Relaxed structures from a DFT study of these cases:
- tetraisopropoxohafnium adsorbed on a full inhibitor layer of aniline (bound by aniline → C6H6N* + ½ H2; 5.4 per nm²) on bare Cu(111)
- the reaction [C6H6N]* + Hf(OiPr)4 → OiPr* + [C6H6N]Hf(OiPr)3 (Hf(OiPr)4 = tetraisopropoxohafnium) at a full inhibitor layer of aniline (bound by aniline → C6H6N* + ½ H2; 5.4 per nm²) on bare Cu(111)
- the reaction Hf(OiPr)4 → C12H27HfO4* + H* (by C-H scission; Hf(OiPr)4 = tetraisopropoxohafnium) at a full inhibitor layer of aniline (bound by aniline → C6H6N* + ½ H2; 5.4 per nm²) on bare Cu(111)
- tetraisopropoxohafnium adsorbed on a full inhibitor layer of aniline (bound by aniline → C6H6N* + ½ H2; 5.4 per nm²), less one molecule per cell, on bare Cu(111)
- the reaction Hf(OiPr)4 → C12H27HfO4* + H* (by C-H scission; Hf(OiPr)4 = tetraisopropoxohafnium) at a full inhibitor layer of aniline (bound by aniline → C6H6N* + ½ H2; 5.4 per nm²), less one molecule per cell, on bare Cu(111)
- the reaction [C6H6N]* + Hf(OiPr)4 → OiPr* + [C6H6N]Hf(OiPr)3 (Hf(OiPr)4 = tetraisopropoxohafnium) at a full inhibitor layer of aniline (bound by aniline → C6H6N* + ½ H2; 5.4 per nm²), less one molecule per cell, on bare Cu(111)
- the reaction Hf(OiPr)4 → Hf(OiPr)3* + OiPr* (Hf(OiPr)4 = tetraisopropoxohafnium) at a full inhibitor layer of aniline (bound by aniline → C6H6N* + ½ H2; 5.4 per nm²), less one molecule per cell, on bare Cu(111)

They can include metastable forms and reference structures, such as a clean host or a free molecule. Learned potentials proposed many of the starting structures, and made any amorphous part.

A slab (C60Cu108H76HfN8O4), relaxed in r2SCAN+rVV10 with the first 54 atoms held:
257
Lattice="13.0813 0 0 -6.5407 11.3288 0 0 0 32.5" pbc="T T F"
Cu 2.907 0 6
Cu 7.267 0 6
Cu 11.628 0 6
Cu 0.727 1.259 6
Cu 5.087 1.259 6
Cu 9.448 1.259 6
Cu -1.454 2.518 6
Cu 2.907 2.518 6
Cu 7.267 2.518 6
Cu 0.727 3.776 6
Cu 5.087 3.776 6
Cu 9.448 3.776 6
Cu -1.454 5.035 6
Cu 2.907 5.035 6
Cu 7.267 5.035 6
Cu -3.634 6.294 6
Cu 0.727 6.294 6
Cu 5.087 6.294 6
Cu -1.454 7.553 6
Cu 2.907 7.553 6
Cu 7.267 7.553 6
Cu -3.634 8.811 6
Cu 0.727 8.811 6
Cu 5.087 8.811 6
Cu -5.814 10.07 6
Cu -1.453 10.07 6
Cu 2.907 10.07 6
Cu 1.454 0 8.056
Cu 5.814 0 8.056
Cu 10.174 0 8.056
Cu -0.727 1.259 8.056
Cu 3.634 1.259 8.056
Cu 7.994 1.259 8.056
Cu 1.454 2.518 8.056
Cu 5.814 2.518 8.056
Cu 10.174 2.518 8.056
Cu -0.727 3.776 8.056
Cu 3.634 3.776 8.056
Cu 7.994 3.776 8.056
Cu -2.907 5.035 8.056
Cu 1.454 5.035 8.056
Cu 5.814 5.035 8.056
Cu -0.727 6.294 8.056
Cu 3.634 6.294 8.056
Cu 7.994 6.294 8.056
Cu -2.907 7.553 8.056
Cu 1.454 7.553 8.056
Cu 5.814 7.553 8.056
Cu -5.087 8.811 8.056
Cu -0.727 8.811 8.056
Cu 3.634 8.811 8.056
Cu -2.907 10.07 8.056
Cu 1.454 10.07 8.056
Cu 5.814 10.07 8.056
Cu 6.532 1.239 10.06
Cu 10.86 1.21 10.089
Cu 2.192 1.292 10.136
Cu 0.011 2.48 10.095
Cu 4.345 2.517 10.079
Cu 8.751 2.492 10.15
Cu 10.901 3.747 10.099
Cu 2.18 3.81 10.104
Cu 6.499 3.755 10.097
Cu -0.035 5.041 10.146
Cu 4.325 5.019 10.129
Cu 8.743 4.99 10.125
Cu 6.569 6.284 10.091
Cu 2.177 6.35 10.122
Cu -0.011 7.515 10.079
Cu 4.36 7.546 10.067
Cu -2.182 8.785 10.092
Cu 2.165 8.835 10.074
Cu 6.555 8.757 10.124
Cu 4.336 10.031 10.105
Cu -4.329 10.058 10.102
Cu -0.051 10.065 10.102
Cu -6.516 11.316 10.078
Cu -2.216 11.296 10.142
Cu 2.168 11.292 10.076
Cu -2.222 6.234 10.151
Cu -4.341 7.549 10.161
Cu 5.083 1.25 12.041
Cu 11.637 2.397 12.042
Cu 5.125 6.274 12.04
Cu 0.674 8.763 12.018
Cu -5.768 10.018 12.046
Cu 5.149 11.271 12.03
Cu 7.171 0.004 12.085
Cu 7.258 2.491 12.071
Cu 0.7 3.73 12.065
Cu 7.268 4.947 12.058
Cu -1.457 7.449 12.062
Cu 3.008 7.821 12.102
Cu 5.24 8.782 12.142
Cu 2.863 0.094 12.18
Cu 9.445 1.089 12.195
Cu 0.725 1.245 12.248
Cu 2.971 2.667 12.16
Cu 5.12 3.782 12.248
Cu 2.831 5.222 12.16
Cu 9.421 6.245 12.226
Cu 0.673 6.295 12.232
Cu -3.555 8.842 12.19
Cu 9.471 3.635 12.277
Cu -1.476 4.896 12.285
Cu 7.317 7.456 12.29
Cu -1.436 10.018 12.274
H 2.191 10.163 13.199
N 2.05 11.141 13.457
N 3.985 8.766 13.648
H 3.715 9.741 13.744
N 1.875 0.793 13.848
N 3.92 3.469 13.84
N 1.886 6.084 13.811
N 8.428 6.849 13.922
N -2.547 9.512 13.886
H 11.496 1.567 13.997
N 10.5 4.093 13.994
H 2.329 6.984 13.982
H 2.32 1.663 14.131
H 3.468 4.349 14.085
H 7.249 4.392 14.079
H -1.295 7.1 14.13
H 7.261 9.672 14.098
H 5.151 1.091 14.158
H -4.199 7.704 14.237
H -3.014 10.37 14.174
H 10.108 4.967 14.341
H 5.025 6.361 14.272
H 0.721 3.713 14.382
C 1.67 11.198 14.793
C 4.302 8.291 14.922
H 1.097 9.117 14.89
C 1.509 0.139 15.024
H 8.513 1.982 14.987
C 11.303 1.996 14.985
C 4.25 2.85 15.042
C 7.507 4.855 15.036
C -5.616 10.196 15.037
C 4.866 1.595 15.086
C 10.768 3.299 15.085
C 1.538 5.593 15.068
C 8.107 6.122 15.07
C 4.804 7.003 15.129
C -1.575 7.583 15.072
C -2.204 8.834 15.062
C 0.957 4.334 15.249
C 8.276 1.061 15.508
C 1.244 10.028 15.467
H 3.759 10.115 15.913
H 12.099 0.281 15.965
C 11.627 1.247 16.094
H 6.718 3.205 16.119
H 2.235 7.354 16.092
C 4.091 9.093 16.055
C 7.216 4.161 16.197
H -0.852 5.939 16.219
C 1.804 6.368 16.211
H 6.705 8.582 16.2
C 7.141 9.569 16.227
C 1.758 0.749 16.265
C 5.122 0.97 16.289
H 2.226 1.723 16.283
C 3.938 3.462 16.27
H 3.462 4.432 16.269
C 8.413 6.645 16.34
C -1.306 6.919 16.257
C -2.54 9.386 16.311
H -3.06 10.333 16.342
H -0.96 11.322 16.276
C 10.503 3.768 16.398
C 5.02 6.527 16.408
H -4.188 7.611 16.404
C 0.693 3.865 16.524
H 10.074 4.754 16.517
H 5.399 5.529 16.537
H 0.267 2.882 16.637
C 1.035 10.02 16.827
C 8.06 1.067 16.892
C 4.294 8.603 17.335
H 0.712 9.105 17.31
C 11.408 1.742 17.401
H 7.985 2.025 17.398
C 7.501 4.708 17.446
C -5.704 10.193 17.45
C 1.422 0.124 17.455
C 4.792 1.573 17.499
C 4.209 2.836 17.477
C 10.833 3.031 17.512
C 1.541 5.889 17.481
C 8.102 5.96 17.503
C 4.752 7.308 17.523
C -1.618 7.494 17.486
C -2.235 8.739 17.499
C 0.983 4.628 17.65
C 1.204 11.198 17.578
Cu 9.804 0.508 17.9
H 12.008 1.34 18.214
H 4.11 9.25 18.185
H 7.213 4.181 18.347
H 1.77 6.515 18.338
H 1.635 0.631 18.393
H 4.963 1.044 18.43
H 3.933 3.34 18.398
H -1.39 6.966 18.405
H -2.514 9.21 18.437
H 7.108 9.698 18.373
H 10.694 3.469 18.496
H 8.339 6.426 18.456
H 4.909 6.906 18.518
H 0.77 4.244 18.639
H 0.888 11.227 18.614
H 3.503 10.882 19.15
H 6.519 2.386 19.44
H 0.369 2.453 19.724
H 6.109 8.506 19.715
H 8.78 4.443 20.016
O 8.857 1.404 20.539
C 6.779 2.503 20.5
H -0.79 4.494 20.508
H -4.942 9.654 20.543
C 8.264 2.485 20.633
C 6.122 8.909 20.736
O 5.556 10.198 20.694
Hf 10.787 0.258 20.792
O 11.81 1.9 20.798
C 0.01 2.502 20.762
C 8.996 3.761 20.846
H 6.338 3.433 20.854
H 10.067 3.586 20.925
H 6.349 1.645 21.02
H 0.86 4.455 21.136
C -0.112 3.958 21.175
H 4.257 7.952 21.246
H 8.033 8.018 21.206
C 7.564 9.005 21.205
H 1.033 0.69 21.329
C 0.978 1.732 21.645
H 1.978 2.168 21.586
C 5.279 8.01 21.625
H 5.694 6.999 21.655
H 8.617 4.248 21.75
H 0.91 10.584 21.779
H -0.495 4.026 22.197
H 7.604 9.412 22.218
O 3.397 11.144 22.473
H 5.248 8.409 22.642
H 0.645 1.763 22.686
H 1.521 9.296 22.827
C 1.173 10.331 22.809
H 8.45 0.962 23.284
C 2.275 11.25 23.313
H 0.277 10.408 23.429
C 2.686 10.92 24.739
H 3.057 9.894 24.785
H 10.022 0.26 25.07
H 1.841 11.016 25.423

A slab (C60Cu108H76HfN8O4), relaxed in r2SCAN+rVV10 with the first 54 atoms held:
257
Lattice="13.0813 0 0 -6.5407 11.3288 0 0 0 32.5" pbc="T T F"
Cu 2.907 0 6
Cu 7.267 0 6
Cu 11.628 0 6
Cu 0.727 1.259 6
Cu 5.087 1.259 6
Cu 9.448 1.259 6
Cu -1.454 2.518 6
Cu 2.907 2.518 6
Cu 7.267 2.518 6
Cu 0.727 3.776 6
Cu 5.087 3.776 6
Cu 9.448 3.776 6
Cu -1.454 5.035 6
Cu 2.907 5.035 6
Cu 7.267 5.035 6
Cu -3.634 6.294 6
Cu 0.727 6.294 6
Cu 5.087 6.294 6
Cu -1.454 7.553 6
Cu 2.907 7.553 6
Cu 7.267 7.553 6
Cu -3.634 8.811 6
Cu 0.727 8.811 6
Cu 5.087 8.811 6
Cu -5.814 10.07 6
Cu -1.453 10.07 6
Cu 2.907 10.07 6
Cu 1.454 0 8.056
Cu 5.814 0 8.056
Cu 10.174 0 8.056
Cu -0.727 1.259 8.056
Cu 3.634 1.259 8.056
Cu 7.994 1.259 8.056
Cu 1.454 2.518 8.056
Cu 5.814 2.518 8.056
Cu 10.174 2.518 8.056
Cu -0.727 3.776 8.056
Cu 3.634 3.776 8.056
Cu 7.994 3.776 8.056
Cu -2.907 5.035 8.056
Cu 1.454 5.035 8.056
Cu 5.814 5.035 8.056
Cu -0.727 6.294 8.056
Cu 3.634 6.294 8.056
Cu 7.994 6.294 8.056
Cu -2.907 7.553 8.056
Cu 1.454 7.553 8.056
Cu 5.814 7.553 8.056
Cu -5.087 8.811 8.056
Cu -0.727 8.811 8.056
Cu 3.634 8.811 8.056
Cu -2.907 10.07 8.056
Cu 1.454 10.07 8.056
Cu 5.814 10.07 8.056
Cu 6.533 1.235 10.058
Cu 10.859 1.206 10.085
Cu 2.192 1.289 10.128
Cu 0.011 2.475 10.088
Cu 4.346 2.513 10.076
Cu 8.75 2.488 10.143
Cu 10.901 3.743 10.093
Cu 2.181 3.806 10.1
Cu 6.499 3.75 10.093
Cu -0.036 5.037 10.14
Cu 4.325 5.013 10.125
Cu 8.742 4.988 10.12
Cu -2.223 6.231 10.144
Cu 2.177 6.346 10.117
Cu 6.57 6.28 10.087
Cu -0.01 7.51 10.074
Cu 4.36 7.542 10.061
Cu -2.181 8.782 10.086
Cu 2.164 8.832 10.068
Cu 6.557 8.753 10.114
Cu 4.335 10.027 10.101
Cu -4.327 10.055 10.095
Cu -0.049 10.062 10.099
Cu -6.516 11.312 10.073
Cu -2.214 11.293 10.136
Cu 2.168 11.288 10.077
Cu -4.341 7.546 10.156
Cu 5.084 1.246 12.041
Cu 11.64 2.394 12.036
Cu 5.127 6.27 12.032
Cu 0.672 8.76 12.012
Cu -5.765 10.014 12.035
Cu 5.152 11.271 12.025
Cu 7.172 0.004 12.085
Cu 7.258 2.49 12.065
Cu 0.702 3.726 12.054
Cu 7.266 4.944 12.055
Cu -1.456 7.446 12.054
Cu 3.008 7.823 12.092
Cu 5.246 8.778 12.126
Cu 2.863 0.092 12.169
Cu 9.446 1.088 12.194
Cu 0.727 1.244 12.238
Cu 2.975 2.663 12.153
Cu 5.121 3.777 12.246
Cu 2.834 5.221 12.156
Cu 9.417 6.247 12.218
Cu 0.675 6.292 12.226
Cu -3.551 8.839 12.182
Cu 9.471 3.634 12.259
Cu -1.474 4.894 12.273
Cu 7.318 7.453 12.286
Cu -1.435 10.018 12.262
H 2.165 10.178 13.225
N 2.043 11.16 13.477
N 3.984 8.783 13.623
H 3.715 9.759 13.705
N 1.881 0.798 13.836
N 3.923 3.453 13.838
N 1.894 6.09 13.803
N 8.428 6.852 13.925
N -2.549 9.522 13.871
H 11.478 1.576 13.997
N 10.493 4.114 13.967
H 2.336 6.992 13.968
H 2.332 1.666 14.116
H 3.467 4.333 14.074
H 7.263 4.389 14.09
H -1.306 7.106 14.126
H 7.241 9.689 14.091
H 5.158 1.075 14.212
H -4.2 7.708 14.236
H -3.015 10.381 14.158
H 10.099 4.988 14.309
H 5.029 6.386 14.282
H 0.758 3.712 14.397
C 1.681 11.224 14.815
C 4.298 8.323 14.903
H 1.085 9.151 14.923
C 1.512 0.148 15.013
H 8.547 2.006 15.01
C 11.305 2.027 14.977
C 7.504 4.862 15.046
C -5.627 10.212 15.028
C 4.883 1.606 15.127
C 4.259 2.856 15.052
C 10.771 3.331 15.062
C 1.543 5.612 15.064
C 8.099 6.133 15.075
C 4.798 7.037 15.129
C -1.579 7.597 15.065
C -2.201 8.851 15.05
C 0.976 4.348 15.257
C 8.313 1.086 15.533
C 1.255 10.059 15.497
H 3.768 10.166 15.861
H 12.121 0.332 15.977
C 4.084 9.143 16.023
C 11.648 1.299 16.097
H 6.717 3.212 16.134
H 2.223 7.387 16.072
C 7.203 4.175 16.209
H 3.458 4.46 16.24
H -0.853 5.961 16.221
C 1.797 6.401 16.2
H 6.678 8.607 16.195
C 7.126 9.589 16.22
C 1.775 0.756 16.252
C 5.16 1.022 16.349
H 2.256 1.724 16.269
C 3.945 3.496 16.265
C 8.389 6.665 16.345
C -1.306 6.941 16.254
C -2.528 9.415 16.296
H -3.036 10.369 16.322
H 5.629 0.051 16.362
C 10.517 3.822 16.368
C 4.99 6.574 16.417
H -4.214 7.632 16.409
C 0.709 3.892 16.537
H 10.086 4.809 16.475
H 5.366 5.577 16.563
H 0.301 2.903 16.657
C 8.133 1.09 16.921
C 1.083 10.049 16.862
C 4.255 8.665 17.312
C 1.438 0.133 17.442
C 11.451 1.822 17.397
H 8.079 2.048 17.43
H 0.763 9.136 17.352
C -5.708 10.212 17.44
C 4.841 1.662 17.544
C 4.234 2.912 17.488
C 10.875 3.113 17.488
C 7.469 4.731 17.458
C 1.526 5.937 17.475
C 8.065 5.988 17.51
C 4.697 7.366 17.519
C -1.616 7.523 17.48
C -2.224 8.774 17.487
C 1.285 11.223 17.611
C 0.976 4.674 17.656
Cu 9.897 0.551 17.968
H 12.083 1.457 18.205
H 4.05 9.316 18.156
H 1.742 6.577 18.324
H 1.661 0.631 18.379
H 3.964 3.443 18.396
H 7.16 4.21 18.358
H -1.385 7.001 18.403
H -2.495 9.254 18.423
H 7.104 9.723 18.366
H 5.052 1.181 18.494
H 10.773 3.581 18.46
H 8.284 6.466 18.461
H 4.814 6.963 18.518
H 0.746 4.306 18.648
H 0.973 11.251 18.648
H 3.556 11.111 19.361
H 1.245 2.373 19.526
H 6.272 8.262 19.491
H 8.984 4.549 19.639
H 7.376 2.241 19.884
H -4.951 9.599 20.441
O -0.047 1.163 20.514
C 0.999 2.104 20.563
O 10.374 2.215 20.612
C 6.266 8.52 20.557
H 2.53 0.584 20.652
H 8.2 0.902 20.738
C 8.004 1.97 20.741
C 9.271 2.754 20.687
C 9.179 4.242 20.674
O 5.505 9.695 20.706
Hf 11.415 0.17 20.756
H -0.347 3.768 20.813
H 8.313 7.886 20.847
H 10.121 4.687 20.989
H 4.571 7.264 21.009
C 7.696 8.773 21.007
H 6.134 6.44 21.116
C 2.226 1.476 21.202
H 3.06 2.181 21.202
C 0.54 3.354 21.295
H 1.325 4.113 21.292
H 8.347 4.604 21.277
C 5.611 7.379 21.318
H 7.441 2.248 21.636
H 7.72 9.03 22.069
H 2.007 1.19 22.234
H 0.289 3.11 22.331
H 5.637 7.568 22.394
O 10.596 0.222 22.507
H 3.571 8.959 22.917
H 2.112 9.912 23.233
C 3.1 9.653 23.617
H 5.852 9.893 23.609
C 3.958 10.9 23.756
C 5.347 10.585 24.288
H 12.484 0.168 24.36
H 10.006 0.27 24.447
H 2.978 9.153 24.58
H 5.294 10.126 25.278

A slab (C60Cu108H76HfN8O4), relaxed in r2SCAN+rVV10 with the first 54 atoms held:
257
Lattice="13.0813 0 0 -6.5407 11.3288 0 0 0 32.5" pbc="T T F"
Cu 2.907 0 6
Cu 7.267 0 6
Cu 11.628 0 6
Cu 0.727 1.259 6
Cu 5.087 1.259 6
Cu 9.448 1.259 6
Cu -1.454 2.518 6
Cu 2.907 2.518 6
Cu 7.267 2.518 6
Cu 0.727 3.776 6
Cu 5.087 3.776 6
Cu 9.448 3.776 6
Cu -1.454 5.035 6
Cu 2.907 5.035 6
Cu 7.267 5.035 6
Cu -3.634 6.294 6
Cu 0.727 6.294 6
Cu 5.087 6.294 6
Cu -1.454 7.553 6
Cu 2.907 7.553 6
Cu 7.267 7.553 6
Cu -3.634 8.811 6
Cu 0.727 8.811 6
Cu 5.087 8.811 6
Cu -5.814 10.07 6
Cu -1.453 10.07 6
Cu 2.907 10.07 6
Cu 1.454 0 8.056
Cu 5.814 0 8.056
Cu 10.174 0 8.056
Cu -0.727 1.259 8.056
Cu 3.634 1.259 8.056
Cu 7.994 1.259 8.056
Cu 1.454 2.518 8.056
Cu 5.814 2.518 8.056
Cu 10.174 2.518 8.056
Cu -0.727 3.776 8.056
Cu 3.634 3.776 8.056
Cu 7.994 3.776 8.056
Cu -2.907 5.035 8.056
Cu 1.454 5.035 8.056
Cu 5.814 5.035 8.056
Cu -0.727 6.294 8.056
Cu 3.634 6.294 8.056
Cu 7.994 6.294 8.056
Cu -2.907 7.553 8.056
Cu 1.454 7.553 8.056
Cu 5.814 7.553 8.056
Cu -5.087 8.811 8.056
Cu -0.727 8.811 8.056
Cu 3.634 8.811 8.056
Cu -2.907 10.07 8.056
Cu 1.454 10.07 8.056
Cu 5.814 10.07 8.056
Cu 8.701 0.042 10.11
Cu 6.518 1.22 10.075
Cu 10.887 1.247 10.115
Cu 4.347 2.488 10.091
Cu 8.725 2.507 10.068
Cu -2.146 3.746 10.074
Cu 2.181 3.766 10.111
Cu 6.489 3.755 10.084
Cu 0.012 5.036 10.091
Cu 4.317 5.001 10.135
Cu 8.725 5.051 10.063
Cu -2.213 6.287 10.118
Cu 2.178 6.312 10.126
Cu 6.539 6.293 10.086
Cu 0.012 7.531 10.127
Cu 4.349 7.541 10.081
Cu 8.713 7.544 10.119
Cu -2.15 8.805 10.084
Cu 2.156 8.8 10.088
Cu 4.376 10.037 10.068
Cu -4.346 10.075 10.088
Cu -0.02 10.054 10.084
Cu -6.522 11.312 10.097
Cu 2.187 1.263 10.165
Cu -0.015 2.448 10.173
Cu 6.53 8.75 10.165
Cu -2.21 11.278 10.176
Cu 7.277 2.469 12.038
Cu 9.438 3.828 11.976
Cu 7.253 4.96 12.02
Cu -3.553 8.847 12.029
Cu 2.912 10.156 11.987
Cu 5.1 1.223 12.071
Cu 0.692 3.732 12.067
Cu -1.458 5.028 12.09
Cu 5.105 6.249 12.052
Cu -1.462 7.523 12.091
Cu 2.977 7.649 12.136
Cu 0.715 8.803 12.145
Cu 7.294 9.98 12.074
Cu 5.118 11.282 12.059
Cu 7.235 0.003 12.156
Cu 2.957 2.565 12.173
Cu 5.114 3.741 12.24
Cu 2.816 5.138 12.177
Cu 0.673 6.305 12.249
Cu 5.143 8.786 12.242
Cu 0.711 1.186 12.303
Cu 9.457 1.262 12.272
Cu 11.629 2.508 12.252
Cu -3.599 6.293 12.278
Cu 7.301 7.436 12.304
Cu -3.665 11.327 12.253
H -0.928 9.889 13.527
N 0.076 10.065 13.514
N 10.327 2.291 13.78
N 3.936 3.282 13.809
N 1.837 5.901 13.826
N 3.868 8.501 13.777
N 1.838 0.652 13.901
H 9.802 3.154 13.949
H 7.217 4.314 13.865
N 8.427 6.77 13.927
H 3.375 9.37 13.994
H 7.157 9.548 14.049
H 0.711 3.442 14.068
H 3.497 4.164 14.071
H 2.28 6.771 14.113
H 4.953 0.781 14.201
H 2.258 1.521 14.225
H 5.23 6.193 14.298
H -4.279 7.629 14.322
H 5.003 11.298 14.48
H 8.08 0.67 14.574
C 7.631 4.618 14.834
C 0.583 10.096 14.837
C 4.283 2.666 15.022
C 0.88 3.977 15.01
C 1.433 5.259 15.005
C 8.253 5.866 14.984
C 4.235 7.973 15.026
C -5.508 9.927 14.991
C -4.917 11.194 15.04
C 4.808 1.374 15.109
C 10.734 1.885 15.061
C 4.928 6.771 15.177
C 11.339 0.651 15.309
C 1.326 11.196 15.277
H -0.237 8.19 15.41
H 6.953 2.794 15.728
C 0.292 9.076 15.754
C 7.437 3.749 15.899
H 10.105 3.736 15.949
H 6.956 8.174 16.04
C 10.514 2.751 16.143
C 7.439 9.138 16.122
H 3.336 9.607 16.079
H 0.16 2.332 16.162
C 0.567 3.333 16.194
C 4.065 3.366 16.219
H 3.629 4.354 16.177
C 1.637 5.889 16.244
C 3.878 8.677 16.184
C 2.013 0.335 16.306
C 5.103 0.813 16.344
C 8.689 6.19 16.281
H 2.072 6.881 16.267
H 2.424 1.333 16.397
C 5.26 6.308 16.442
H -3.895 7.139 16.443
H -1.078 11.123 16.395
H 5.801 5.381 16.54
C 11.664 0.284 16.606
C 1.687 11.324 16.611
H 5.591 10.655 16.781
H 8.762 0.879 16.935
C 0.674 9.2 17.084
C 7.824 4.119 17.182
C 10.803 2.361 17.439
C 4.416 2.825 17.443
C 0.787 3.961 17.413
C 1.319 5.245 17.429
C 8.449 5.348 17.359
C 4.209 8.211 17.445
C -5.193 9.593 17.359
C -4.657 10.875 17.438
C 4.938 1.539 17.516
H -2.13 7.876 17.497
C 1.35 10.335 17.528
C 4.906 7.018 17.585
C 11.373 1.116 17.681
H -1.766 5.437 17.664
H 0.446 8.397 17.776
H 7.648 3.454 18.018
H 7.783 8.976 18.244
H 10.581 3.037 18.258
H 4.278 3.416 18.341
H 0.53 3.456 18.335
H 8.773 5.656 18.347
H 3.916 8.791 18.315
H 1.489 5.756 18.371
C -1.875 7.423 18.45
H -4.349 11.291 18.393
H 5.202 1.097 18.475
C -1.673 6.055 18.549
H -2.199 9.906 18.537
H 5.178 6.638 18.563
H 1.631 10.441 18.572
H 11.595 0.795 18.691
H 7.558 1.663 19.177
H 0.586 1.46 19.48
N -1.94 9.644 19.487
H 2.493 3.152 19.63
C -1.715 8.244 19.568
H -1.189 4.407 19.844
C -1.34 5.477 19.77
H 7.712 7.529 20.026
H 5.931 9.246 20.019
Cu -0.565 10.746 20.121
C 7.559 1.67 20.285
H 6.666 3.665 20.348
H 9.7 1.404 20.377
H 5.503 2.324 20.438
H 9.19 3.107 20.382
C 0.472 1.512 20.564
C 8.946 2.103 20.744
C 2.348 3.192 20.711
O 7.308 0.38 20.784
H -0.289 2.261 20.799
C 6.495 2.66 20.751
C -1.347 7.665 20.788
H 0.12 0.541 20.918
O 2.742 0.841 20.924
H 1.648 4.002 20.933
C -1.179 6.29 20.885
H 5.37 7.786 20.853
C 7.507 8.099 20.945
C 6.08 8.615 20.898
O -4.685 9.196 20.965
Hf -3.19 10.37 21.125
C 1.801 1.867 21.205
H 3.304 3.417 21.185
H -1.184 8.297 21.656
H 8.985 2.107 21.837
H 6.501 2.715 21.843
H -0.906 5.857 21.841
H 5.865 9.204 21.792
H 7.125 6.324 22.117
H 8.811 6.868 22.142
C 7.772 7.203 22.142
H 1.679 1.912 22.296
O -2.371 10.163 22.839
H 0.257 10.482 22.944
H 7.582 7.751 23.068
H 4.906 0.382 23.949
H -0.188 9.024 23.872
C -0.207 10.117 23.863
C -1.638 10.612 23.968
H 0.381 10.475 24.711
C -2.335 10.135 25.229
H -2.357 9.044 25.254
H -3.362 10.502 25.263
H -1.809 10.493 26.116
